Relaxed structures from a DFT study of these cases:
- the reaction [C2H5S]* + MoO2Cl2 → Cl* + [C2H5S]MoO2Cl at a full inhibitor layer of ethanethiol (bound by EtSH + OH* → C2H5S* + H2O; 4.5 per nm²), less one molecule per cell, on amorphous Al2O3 with 7.2 OH per nm²
- MoO2Cl2 adsorbed on a full inhibitor layer of ethanethiol (bound by EtSH + OH* → C2H5S* + H2O; 4.5 per nm²), less one molecule per cell, on amorphous Al2O3 with 7.2 OH per nm²
- the reaction O-H* + MoO2Cl2 → O-MoO2Cl* + HCl at a full inhibitor layer of ethanethiol (bound by EtSH + OH* → C2H5S* + H2O; 4.5 per nm²), less one molecule per cell, on amorphous Al2O3 with 7.2 OH per nm²
- the reaction O-H* + MoO2Cl2 → O-MoO2Cl* + HCl at a full inhibitor layer of ethanethiol (bound by EtSH + OH* → C2H5S* + H2O; 4.5 per nm²) on amorphous Al2O3 with 7.2 OH per nm²
- the reaction [C2H5S]* + MoO2Cl2 → Cl* + [C2H5S]MoO2Cl at a full inhibitor layer of ethanethiol (bound by EtSH + OH* → C2H5S* + H2O; 4.5 per nm²) on amorphous Al2O3 with 7.2 OH per nm²
- MoO2Cl2 adsorbed on a full inhibitor layer of ethanethiol (bound by EtSH + OH* → C2H5S* + H2O; 4.5 per nm²) on amorphous Al2O3 with 7.2 OH per nm²

They can include metastable forms and reference structures, such as a clean host or a free molecule. Learned potentials proposed many of the starting structures, and made any amorphous part.

A slab (Al36C8Cl2H30MoO59S4), relaxed in r2SCAN+rVV10 with the first 52 atoms held:
140
Lattice="10.3634 0 0 -0.0736 10.699 0 0 0 27.5" pbc="T T F"
H 0.559 4.656 6
H 9.607 0.713 6.199
H 5.632 10.403 6.731
O 0.467 5.129 6.829
O 9.748 10.666 6.761
H 9.216 6.821 7.071
O 5.081 10.394 7.52
H 5.85 3.325 7.611
H 1.074 0.032 7.696
O 8.667 6.339 7.703
O 9.895 2.857 7.856
O 7.309 9.059 7.923
O 7.394 1.112 8.008
O 5.21 2.731 8.013
O 2.407 3.369 8.13
Al 9.449 4.684 8.081
Al 1.776 5.05 8.104
O 2.843 6.349 8.106
Al 8.641 10.293 8.097
O 1.708 0.529 8.281
Al 1.059 2.227 8.485
Al 5.694 1.061 8.626
O 7.882 4.029 8.639
O 9.609 8.793 8.656
Al 8.473 2.212 8.85
Al 5.698 9.097 8.78
Al 8.071 7.672 8.858
O 3.776 9.044 9.201
Al 3.864 3.176 9.336
O 0.419 4.942 9.326
O 9.387 0.712 9.424
Al 3.141 7.388 9.432
O 4.031 1.361 9.509
O 6.329 7.542 9.528
Al 2.936 10.63 9.5
O 5.972 10.427 9.972
Al 6.879 4.149 10.114
O 0.801 2.328 10.245
O 5.134 4.168 10.174
Al 10.305 8.272 10.16
O 1.593 7.613 10.329
O 9.011 7.104 10.36
O 7.605 2.534 10.503
O 2.728 4.054 10.619
Al 0.226 0.58 10.739
O 4.096 6.629 10.674
Al 0.954 4.024 10.781
O 1.936 10.629 10.955
O 7.274 5.504 11.122
Al 5.875 6.843 11.183
O 9.971 9.604 11.252
Al 4.009 4.947 11.604
Al 8.896 5.91 11.681
Al 5.881 10.138 11.652
O 10.033 4.494 11.92
Al 8.053 1.866 12.083
Al 1.976 7.246 12.069
O 9.75 1.293 12.242
O 6.403 8.492 12.162
O 6.838 0.676 12.539
O 2.454 5.636 12.567
O 5.24 5.97 12.635
O 4.43 10.546 12.642
O 0.306 7.426 12.697
Al 2.582 10.396 12.679
O 4.533 3.591 12.756
Al 10.07 9.08 12.899
O 2.805 8.52 13.007
O 7.729 3.193 13.199
O 2.342 1.399 13.358
O 8.58 5.911 13.417
O 0.912 10.153 13.525
Al 0.437 1.146 13.728
Al 3.529 2.607 13.834
Al 6.063 3.494 13.76
Al 9.451 4.318 13.787
Al 7.01 8.545 13.905
Al 5.592 0.433 14.016
O 8.782 8.551 13.957
O 0.235 2.865 14.337
Al 2.158 5.326 14.3
Al 5.151 6.221 14.347
O 5.162 2.052 14.503
Al 9.692 6.912 14.454
H 1.179 3.235 14.602
O 0.435 5.466 14.553
O 6.818 10.153 14.733
O 2.563 3.711 14.766
Al 2.927 8.224 14.778
O 3.423 6.5 14.897
O 5.972 7.604 14.866
O 9.552 0.788 15.031
O 6.069 4.814 14.962
O 8.679 3.977 15.447
S 4.039 9.962 15.727
H 2.417 1.001 15.812
S 0.905 8.237 15.848
Al 8.143 10.615 15.812
Al 9.312 2.398 15.864
O 8.557 6.597 15.901
Al 7.507 5.135 16.041
O 7.782 1.555 16.486
H 8.422 7.374 16.504
C 2.938 0.41 16.567
H 4.509 1.838 17.03
H 1.749 6.268 17.013
H 2.122 10.499 17.079
H 0.588 3.369 17.245
O 0.048 2.567 17.256
C 1.172 7.145 17.312
H 7.463 1.761 17.375
H 4.581 4.687 17.383
H 6.112 8.797 17.447
C 3.707 1.293 17.533
S 8.493 9.222 17.496
H 0.175 6.81 17.599
H 5.077 6.343 17.77
H 3.026 2.024 17.976
S 6.895 4.77 18.125
C 5.128 5.301 18.102
H 2.86 8.211 18.167
C 6.778 9.247 18.185
H 4.138 0.701 18.341
H 6.481 10.29 18.327
C 1.844 7.907 18.437
H 1.273 8.797 18.702
O 0.833 0.64 19.047
O 8.651 1.666 19.076
H 1.907 7.267 19.32
Mo 10.281 2.012 19.378
Cl 0.976 4.144 19.375
H 7.055 7.46 19.37
C 4.545 5.159 19.496
H 3.505 5.49 19.508
C 6.743 8.498 19.503
H 4.569 4.119 19.827
H 5.726 8.504 19.903
H 5.107 5.755 20.215
H 7.402 8.964 20.236
Cl 10.309 2.06 21.651

A slab (Al36C8Cl2H30MoO59S4), relaxed in r2SCAN+rVV10 with the first 52 atoms held:
140
Lattice="10.3634 0 0 -0.0736 10.699 0 0 0 27.5" pbc="T T F"
H 0.559 4.656 6
H 9.607 0.713 6.199
H 5.632 10.403 6.731
O 0.467 5.129 6.829
O 9.748 10.666 6.761
H 9.216 6.821 7.071
O 5.081 10.394 7.52
H 5.85 3.325 7.611
H 1.074 0.032 7.696
O 8.667 6.339 7.703
O 9.895 2.857 7.856
O 7.309 9.059 7.923
O 7.394 1.112 8.008
O 5.21 2.731 8.013
O 2.407 3.369 8.13
Al 9.449 4.684 8.081
Al 1.776 5.05 8.104
O 2.843 6.349 8.106
Al 8.641 10.293 8.097
O 1.708 0.529 8.281
Al 1.059 2.227 8.485
Al 5.694 1.061 8.626
O 7.882 4.029 8.639
O 9.609 8.793 8.656
Al 8.473 2.212 8.85
Al 5.698 9.097 8.78
Al 8.071 7.672 8.858
O 3.776 9.044 9.201
Al 3.864 3.176 9.336
O 0.419 4.942 9.326
O 9.387 0.712 9.424
Al 3.141 7.388 9.432
O 4.031 1.361 9.509
O 6.329 7.542 9.528
Al 2.936 10.63 9.5
O 5.972 10.427 9.972
Al 6.879 4.149 10.114
O 0.801 2.328 10.245
O 5.134 4.168 10.174
Al 10.305 8.272 10.16
O 1.593 7.613 10.329
O 9.011 7.104 10.36
O 7.605 2.534 10.503
O 2.728 4.054 10.619
Al 0.226 0.58 10.739
O 4.096 6.629 10.674
Al 0.954 4.024 10.781
O 1.936 10.629 10.955
O 7.274 5.504 11.122
Al 5.875 6.843 11.183
O 9.971 9.604 11.252
Al 4.009 4.947 11.604
Al 8.895 5.916 11.685
Al 5.882 10.136 11.65
O 10.031 4.498 11.92
Al 8.055 1.864 12.083
Al 1.974 7.243 12.068
O 9.751 1.291 12.241
O 6.411 8.495 12.164
O 6.839 0.674 12.537
O 2.452 5.632 12.565
O 5.239 5.968 12.634
O 4.431 10.544 12.639
O 0.303 7.423 12.694
Al 2.583 10.392 12.679
O 4.529 3.586 12.752
Al 10.071 9.077 12.9
O 2.803 8.517 13.004
O 7.728 3.194 13.195
O 2.343 1.394 13.363
O 8.58 5.915 13.424
O 0.912 10.15 13.527
Al 0.44 1.145 13.726
Al 6.061 3.489 13.75
Al 3.53 2.603 13.836
Al 9.454 4.321 13.782
Al 7.018 8.552 13.909
Al 5.597 0.43 14.014
O 8.791 8.551 13.973
O 0.239 2.871 14.322
Al 2.161 5.325 14.299
Al 5.154 6.22 14.35
O 5.165 2.048 14.499
Al 9.691 6.913 14.47
H 1.185 3.239 14.58
O 0.437 5.469 14.555
O 6.833 10.165 14.739
O 2.561 3.708 14.764
Al 2.924 8.218 14.775
O 3.425 6.498 14.891
O 5.986 7.599 14.856
O 9.563 0.8 15.036
O 6.064 4.802 14.953
O 8.686 3.984 15.443
S 4.057 9.943 15.709
H 2.454 0.997 15.85
Al 8.156 10.632 15.822
Al 9.344 2.417 15.869
O 8.554 6.593 15.932
S 0.909 8.228 15.863
Al 7.495 5.132 16.028
O 7.827 1.575 16.511
H 8.352 7.385 16.495
C 2.988 0.392 16.586
H 1.698 6.193 16.947
H 4.577 1.807 17.019
H 0.831 3.265 17.095
H 2.179 10.481 17.109
O 0.153 2.585 17.209
C 1.205 7.101 17.295
H 7.43 1.837 17.352
C 3.795 1.251 17.541
S 8.474 9.246 17.52
H 0.209 6.827 17.644
H 6.085 9.717 17.578
H 3.143 1.977 18.028
H 3.007 8.061 18.031
S 6.741 4.766 18.062
H 4.256 0.639 18.317
C 6.856 9.609 18.344
C 2.007 7.79 18.381
H 9.095 4.734 18.654
H 1.5 8.692 18.729
H 6.305 7.56 18.782
H 8.396 6.336 18.877
H 6.979 10.559 18.867
O 0.899 0.592 19.022
C 8.222 5.269 19.036
O 8.827 1.858 19.095
Cl 1.495 4.005 19.244
H 2.125 7.109 19.226
Mo 0.13 2.054 19.333
C 6.477 8.502 19.308
H 5.556 8.771 19.833
H 7.257 8.348 20.056
C 8.009 4.977 20.509
H 7.822 3.915 20.674
H 7.152 5.534 20.892
H 8.894 5.263 21.082
Cl 0.203 2.164 21.607

A slab (Al36C8H30O57S4), relaxed in r2SCAN+rVV10 with the first 52 atoms held:
135
Lattice="10.3634 0 0 -0.0736 10.699 0 0 0 27.5" pbc="T T F"
H 0.559 4.656 6
H 9.607 0.713 6.199
H 5.632 10.403 6.731
O 0.467 5.129 6.829
O 9.748 10.666 6.761
H 9.216 6.821 7.071
O 5.081 10.394 7.52
H 5.85 3.325 7.611
H 1.074 0.032 7.696
O 8.667 6.339 7.703
O 9.895 2.857 7.856
O 7.309 9.059 7.923
O 7.394 1.112 8.008
O 5.21 2.731 8.013
O 2.407 3.369 8.13
Al 9.449 4.684 8.081
Al 1.776 5.05 8.104
O 2.843 6.349 8.106
Al 8.641 10.293 8.097
O 1.708 0.529 8.281
Al 1.059 2.227 8.485
Al 5.694 1.061 8.626
O 7.882 4.029 8.639
O 9.609 8.793 8.656
Al 8.473 2.212 8.85
Al 5.698 9.097 8.78
Al 8.071 7.672 8.858
O 3.776 9.044 9.201
Al 3.864 3.176 9.336
O 0.419 4.942 9.326
O 9.387 0.712 9.424
Al 3.141 7.388 9.432
O 4.031 1.361 9.509
O 6.329 7.542 9.528
Al 2.936 10.63 9.5
O 5.972 10.427 9.972
Al 6.879 4.149 10.114
O 0.801 2.328 10.245
O 5.134 4.168 10.174
Al 10.305 8.272 10.16
O 1.593 7.613 10.329
O 9.011 7.104 10.36
O 7.605 2.534 10.503
O 2.728 4.054 10.619
Al 0.226 0.58 10.739
O 4.096 6.629 10.674
Al 0.954 4.024 10.781
O 1.936 10.629 10.955
O 7.274 5.504 11.122
Al 5.875 6.843 11.183
O 9.971 9.604 11.252
Al 4.009 4.947 11.604
Al 8.896 5.911 11.685
Al 5.883 10.138 11.651
O 10.033 4.5 11.916
Al 8.059 1.868 12.083
Al 1.971 7.245 12.068
O 9.749 1.283 12.246
O 6.406 8.497 12.171
O 6.841 0.677 12.539
O 2.458 5.638 12.566
O 5.239 5.973 12.634
O 4.434 10.548 12.643
O 4.546 3.581 12.739
O 0.302 7.428 12.697
Al 2.582 10.4 12.679
Al 10.068 9.082 12.901
O 2.802 8.523 13
O 7.735 3.2 13.192
O 2.351 1.397 13.359
O 8.579 5.902 13.424
O 0.91 10.152 13.533
Al 0.434 1.148 13.739
Al 6.07 3.498 13.742
Al 3.537 2.611 13.828
Al 9.462 4.306 13.786
Al 7.011 8.561 13.916
Al 5.599 0.447 14.007
O 8.782 8.546 13.964
O 0.256 2.879 14.286
Al 2.165 5.324 14.298
Al 5.154 6.231 14.344
O 5.174 2.062 14.508
Al 9.686 6.905 14.456
H 1.172 3.236 14.596
O 0.443 5.476 14.55
O 2.607 3.727 14.765
Al 2.921 8.229 14.767
O 6.815 10.171 14.751
O 6.08 4.819 14.942
O 3.426 6.512 14.896
O 5.975 7.613 14.873
O 9.575 0.807 15.068
O 8.709 3.969 15.455
S 4 9.984 15.718
H 2.394 1.044 15.775
Al 8.136 10.673 15.827
Al 9.41 2.423 15.949
O 8.55 6.582 15.927
S 0.899 8.222 15.857
Al 7.517 5.107 16.018
C 2.851 0.405 16.529
O 7.817 1.598 16.512
H 8.388 7.376 16.5
H 1.68 6.187 16.941
H 1.99 10.478 16.944
H 4.583 4.41 17.055
H 4.338 1.846 17.169
H 7.23 1.994 17.166
O 0.209 2.474 17.211
C 1.191 7.1 17.286
H 6.052 8.937 17.363
S 8.45 9.232 17.496
C 3.536 1.237 17.594
H 0.422 3.299 17.643
H 0.194 6.835 17.64
H 4.882 6.042 17.663
C 4.989 4.978 17.893
H 2.792 1.903 18.035
H 2.992 8.075 18.01
S 6.787 4.591 18.057
C 6.727 9.255 18.158
H 3.956 0.606 18.379
C 1.997 7.795 18.367
H 6.479 10.286 18.425
H 1.486 8.697 18.709
H 3.194 4.821 19.072
H 6.861 7.312 19.102
C 4.266 4.637 19.182
H 2.123 7.13 19.224
H 4.404 3.585 19.438
C 6.617 8.344 19.366
H 5.595 8.364 19.754
H 4.637 5.238 20.013
H 7.29 8.661 20.164

A slab (Al36C8H30O57S4), relaxed in r2SCAN+rVV10 with the first 52 atoms held:
135
Lattice="10.3634 0 0 -0.0736 10.699 0 0 0 27.5" pbc="T T F"
H 0.559 4.656 6
H 9.607 0.713 6.199
H 5.632 10.403 6.731
O 0.467 5.129 6.829
O 9.748 10.666 6.761
H 9.216 6.821 7.071
O 5.081 10.394 7.52
H 5.85 3.325 7.611
H 1.074 0.032 7.696
O 8.667 6.339 7.703
O 9.895 2.857 7.856
O 7.309 9.059 7.923
O 7.394 1.112 8.008
O 5.21 2.731 8.013
O 2.407 3.369 8.13
Al 9.449 4.684 8.081
Al 1.776 5.05 8.104
O 2.843 6.349 8.106
Al 8.641 10.293 8.097
O 1.708 0.529 8.281
Al 1.059 2.227 8.485
Al 5.694 1.061 8.626
O 7.882 4.029 8.639
O 9.609 8.793 8.656
Al 8.473 2.212 8.85
Al 5.698 9.097 8.78
Al 8.071 7.672 8.858
O 3.776 9.044 9.201
Al 3.864 3.176 9.336
O 0.419 4.942 9.326
O 9.387 0.712 9.424
Al 3.141 7.388 9.432
O 4.031 1.361 9.509
O 6.329 7.542 9.528
Al 2.936 10.63 9.5
O 5.972 10.427 9.972
Al 6.879 4.149 10.114
O 0.801 2.328 10.245
O 5.134 4.168 10.174
Al 10.305 8.272 10.16
O 1.593 7.613 10.329
O 9.011 7.104 10.36
O 7.605 2.534 10.503
O 2.728 4.054 10.619
Al 0.226 0.58 10.739
O 4.096 6.629 10.674
Al 0.954 4.024 10.781
O 1.936 10.629 10.955
O 7.274 5.504 11.122
Al 5.875 6.843 11.183
O 9.971 9.604 11.252
Al 4.009 4.947 11.604
Al 8.894 5.914 11.683
Al 5.882 10.137 11.651
O 10.03 4.5 11.913
Al 8.056 1.866 12.082
Al 1.971 7.246 12.067
O 9.747 1.282 12.244
O 6.409 8.5 12.172
O 6.842 0.672 12.539
O 2.457 5.637 12.563
O 5.242 5.969 12.637
O 4.435 10.549 12.643
O 4.535 3.585 12.746
O 0.303 7.428 12.698
Al 2.582 10.398 12.681
Al 10.067 9.081 12.902
O 2.802 8.521 13.003
O 7.722 3.204 13.177
O 2.351 1.394 13.365
O 8.578 5.906 13.422
O 0.91 10.151 13.534
Al 0.432 1.145 13.736
Al 6.065 3.506 13.741
Al 3.536 2.608 13.835
Al 9.457 4.305 13.773
Al 7.013 8.574 13.92
Al 5.602 0.45 14.005
O 8.784 8.547 13.968
O 0.258 2.879 14.278
Al 2.166 5.325 14.294
Al 5.159 6.234 14.35
O 5.175 2.063 14.509
O 0.443 5.472 14.544
Al 9.686 6.904 14.457
H 1.187 3.24 14.56
O 2.588 3.72 14.769
Al 2.922 8.222 14.771
O 6.822 10.188 14.763
O 3.428 6.505 14.894
O 5.974 7.623 14.867
O 6.072 4.816 14.957
O 9.573 0.813 15.062
O 8.699 3.96 15.425
S 4.001 9.981 15.711
H 2.387 1.029 15.809
Al 8.144 10.687 15.841
Al 9.437 2.44 15.942
O 8.562 6.574 15.934
S 0.906 8.208 15.871
Al 7.522 5.104 16.013
C 2.855 0.382 16.55
H 8.386 7.371 16.497
O 7.89 1.604 16.588
H 1.254 6.029 16.876
H 2.001 10.441 16.957
H 0.944 3.192 17.13
H 4.308 1.855 17.197
H 7.267 2.047 17.177
O 0.224 2.567 17.216
C 1.179 7.043 17.272
H 6.024 9.066 17.377
S 8.438 9.226 17.498
C 3.548 1.197 17.623
H 3.316 7.323 17.565
H 0.254 7.103 17.847
S 6.802 4.607 18.047
H 2.803 1.812 18.131
C 2.38 7.418 18.119
C 6.722 9.329 18.173
H 4.024 0.549 18.361
H 9.176 4.319 18.486
H 2.296 8.441 18.489
H 6.539 10.365 18.469
C 8.367 4.846 18.997
H 8.6 5.913 19.006
H 2.44 6.748 18.979
H 6.7 7.356 19.059
C 6.565 8.397 19.36
H 5.557 8.492 19.774
H 7.282 8.634 20.147
H 7.966 3.253 20.399
C 8.2 4.319 20.41
H 7.392 4.839 20.928
H 9.122 4.459 20.978

A slab (Al36C8Cl2H30MoO59S4), relaxed in r2SCAN+rVV10 with the first 52 atoms held:
140
Lattice="10.3634 0 0 -0.0736 10.699 0 0 0 27.5" pbc="T T F"
H 0.559 4.656 6
H 9.607 0.713 6.199
H 5.632 10.403 6.731
O 0.467 5.129 6.829
O 9.748 10.666 6.761
H 9.216 6.821 7.071
O 5.081 10.394 7.52
H 5.85 3.325 7.611
H 1.074 0.032 7.696
O 8.667 6.339 7.703
O 9.895 2.857 7.856
O 7.309 9.059 7.923
O 7.394 1.112 8.008
O 5.21 2.731 8.013
O 2.407 3.369 8.13
Al 9.449 4.684 8.081
Al 1.776 5.05 8.104
O 2.843 6.349 8.106
Al 8.641 10.293 8.097
O 1.708 0.529 8.281
Al 1.059 2.227 8.485
Al 5.694 1.061 8.626
O 7.882 4.029 8.639
O 9.609 8.793 8.656
Al 8.473 2.212 8.85
Al 5.698 9.097 8.78
Al 8.071 7.672 8.858
O 3.776 9.044 9.201
Al 3.864 3.176 9.336
O 0.419 4.942 9.326
O 9.387 0.712 9.424
Al 3.141 7.388 9.432
O 4.031 1.361 9.509
O 6.329 7.542 9.528
Al 2.936 10.63 9.5
O 5.972 10.427 9.972
Al 6.879 4.149 10.114
O 0.801 2.328 10.245
O 5.134 4.168 10.174
Al 10.305 8.272 10.16
O 1.593 7.613 10.329
O 9.011 7.104 10.36
O 7.605 2.534 10.503
O 2.728 4.054 10.619
Al 0.226 0.58 10.739
O 4.096 6.629 10.674
Al 0.954 4.024 10.781
O 1.936 10.629 10.955
O 7.274 5.504 11.122
Al 5.875 6.843 11.183
O 9.971 9.604 11.252
Al 4.009 4.947 11.604
Al 8.894 5.909 11.674
Al 5.874 10.139 11.65
O 10.029 4.492 11.916
Al 8.047 1.866 12.082
Al 1.979 7.249 12.069
O 9.748 1.298 12.237
O 6.389 8.49 12.156
O 6.831 0.679 12.534
O 2.455 5.633 12.566
O 5.244 5.963 12.643
O 4.422 10.555 12.637
O 0.311 7.431 12.698
Al 2.577 10.4 12.69
O 4.53 3.593 12.766
Al 10.068 9.085 12.898
O 2.802 8.522 13.01
O 7.714 3.199 13.185
O 2.333 1.409 13.377
O 8.58 5.918 13.407
O 0.904 10.161 13.529
Al 0.421 1.147 13.732
Al 3.538 2.599 13.838
Al 6.063 3.502 13.779
Al 9.442 4.322 13.774
Al 7.006 8.535 13.894
O 8.776 8.555 13.942
Al 5.586 0.44 14.008
O 0.226 2.865 14.337
Al 2.161 5.338 14.297
Al 5.156 6.213 14.363
Al 9.703 6.919 14.434
O 5.161 2.054 14.514
O 0.439 5.46 14.533
H 1.118 3.237 14.634
O 6.794 10.139 14.714
O 2.617 3.732 14.806
Al 2.918 8.221 14.785
O 3.424 6.502 14.898
O 5.996 7.585 14.867
O 9.493 0.809 14.995
O 6.067 4.806 15.011
O 8.655 3.974 15.407
S 4.023 9.965 15.696
S 0.889 8.24 15.839
Al 8.107 10.617 15.79
Al 9.244 2.398 15.871
O 8.589 6.615 15.886
Al 7.54 5.162 16.054
H 2.8 1.248 16.191
H 2.613 3.754 16.436
O 7.687 1.541 16.475
H 8.446 7.391 16.486
C 2.971 0.308 16.721
H 1.943 10.484 16.797
H 1.275 6.12 16.956
O 10.234 2.432 17.307
C 1.087 7.135 17.299
H 7.486 1.648 17.419
S 8.514 9.259 17.484
H 6.17 8.688 17.643
H 5.634 3.278 17.74
Cl 2.534 3.924 17.761
H 0.107 7.149 17.776
H 3.149 7.631 17.781
H 4.529 1.124 17.98
C 3.605 0.549 18.075
H 4.929 4.819 18.189
S 7.321 4.956 18.229
C 2.16 7.623 18.248
C 6.837 9.289 18.263
H 6.472 10.318 18.264
C 5.709 4.109 18.447
H 1.934 8.626 18.616
H 3.762 10.303 18.569
H 2.914 1.109 18.705
Mo 9.939 2.225 19.091
H 2.208 6.948 19.106
O 8.341 1.662 19.279
O 0.613 1.018 19.655
H 7.299 7.734 19.687
C 6.926 8.759 19.68
C 5.547 3.629 19.876
H 4.57 3.154 19.999
H 6.321 2.908 20.14
H 5.933 8.762 20.138
H 7.586 9.381 20.285
Cl 10.306 4.076 20.352
H 5.609 4.467 20.573

A slab (Al36C8ClH29MoO59S4), relaxed in r2SCAN+rVV10 with the first 52 atoms held:
138
Lattice="10.3634 0 0 -0.0736 10.699 0 0 0 27.5" pbc="T T F"
H 0.559 4.656 6
H 9.607 0.713 6.199
H 5.632 10.403 6.731
O 0.467 5.129 6.829
O 9.748 10.666 6.761
H 9.216 6.821 7.071
O 5.081 10.394 7.52
H 5.85 3.325 7.611
H 1.074 0.032 7.696
O 8.667 6.339 7.703
O 9.895 2.857 7.856
O 7.309 9.059 7.923
O 7.394 1.112 8.008
O 5.21 2.731 8.013
O 2.407 3.369 8.13
Al 9.449 4.684 8.081
Al 1.776 5.05 8.104
O 2.843 6.349 8.106
Al 8.641 10.293 8.097
O 1.708 0.529 8.281
Al 1.059 2.227 8.485
Al 5.694 1.061 8.626
O 7.882 4.029 8.639
O 9.609 8.793 8.656
Al 8.473 2.212 8.85
Al 5.698 9.097 8.78
Al 8.071 7.672 8.858
O 3.776 9.044 9.201
Al 3.864 3.176 9.336
O 0.419 4.942 9.326
O 9.387 0.712 9.424
Al 3.141 7.388 9.432
O 4.031 1.361 9.509
O 6.329 7.542 9.528
Al 2.936 10.63 9.5
O 5.972 10.427 9.972
Al 6.879 4.149 10.114
O 0.801 2.328 10.245
O 5.134 4.168 10.174
Al 10.305 8.272 10.16
O 1.593 7.613 10.329
O 9.011 7.104 10.36
O 7.605 2.534 10.503
O 2.728 4.054 10.619
Al 0.226 0.58 10.739
O 4.096 6.629 10.674
Al 0.954 4.024 10.781
O 1.936 10.629 10.955
O 7.274 5.504 11.122
Al 5.875 6.843 11.183
O 9.971 9.604 11.252
Al 4.009 4.947 11.604
Al 8.895 5.909 11.681
Al 5.88 10.138 11.651
O 10.031 4.492 11.921
Al 8.057 1.865 12.082
Al 1.974 7.246 12.068
O 9.755 1.294 12.245
O 6.403 8.494 12.161
O 6.839 0.676 12.537
O 2.455 5.636 12.564
O 5.239 5.967 12.631
O 4.429 10.547 12.639
O 4.537 3.584 12.748
O 0.305 7.43 12.697
Al 2.58 10.395 12.685
Al 10.069 9.084 12.9
O 2.803 8.518 13.006
O 7.731 3.19 13.198
O 2.339 1.396 13.365
O 8.576 5.912 13.418
O 0.909 10.152 13.538
Al 0.437 1.149 13.738
Al 3.529 2.605 13.828
Al 6.064 3.488 13.754
Al 9.451 4.319 13.791
Al 7.012 8.547 13.903
Al 5.591 0.437 14.01
O 8.783 8.554 13.959
Al 2.16 5.321 14.294
Al 5.155 6.215 14.344
O 0.236 2.865 14.363
Al 9.698 6.914 14.445
O 5.16 2.052 14.507
O 0.436 5.466 14.534
H 1.181 3.238 14.631
O 6.809 10.154 14.734
O 2.568 3.71 14.757
Al 2.93 8.213 14.775
O 3.429 6.492 14.895
O 5.99 7.59 14.861
O 9.536 0.798 15.03
O 6.07 4.804 14.952
O 8.662 3.986 15.448
S 4.022 9.966 15.704
Al 8.129 10.632 15.814
Al 9.316 2.415 15.869
O 8.588 6.606 15.913
S 0.914 8.199 15.86
H 2.768 1.265 16.036
Al 7.5 5.172 16.023
O 7.759 1.565 16.505
H 8.432 7.391 16.496
C 2.907 0.348 16.612
H 1.878 10.524 16.655
H 1.417 6.05 16.882
O 10.337 2.519 17.308
H 5.164 3.433 17.283
C 1.165 7.038 17.27
H 7.507 1.714 17.428
H 4.486 5.054 17.39
S 8.509 9.257 17.507
H 6.173 8.652 17.623
H 0.181 6.965 17.734
H 3.187 7.643 17.797
H 4.397 1.2 17.929
C 5.112 4.325 17.911
C 3.454 0.654 17.991
S 6.803 5.037 18.107
C 6.811 9.282 18.243
H 6.427 10.304 18.202
C 2.197 7.551 18.252
H 2.735 1.261 18.545
H 3.553 10.436 18.556
H 1.907 8.524 18.651
Mo 9.953 2.536 19.086
H 2.277 6.851 19.087
H 3.525 3.603 19.181
O 8.384 1.918 19.305
C 4.537 4.005 19.278
H 7.245 7.77 19.721
C 6.868 8.792 19.677
H 5.152 3.269 19.8
O 0.678 1.523 19.89
Cl 10.173 4.639 19.918
H 4.493 4.901 19.899
H 5.864 8.801 20.109
H 7.509 9.434 20.282
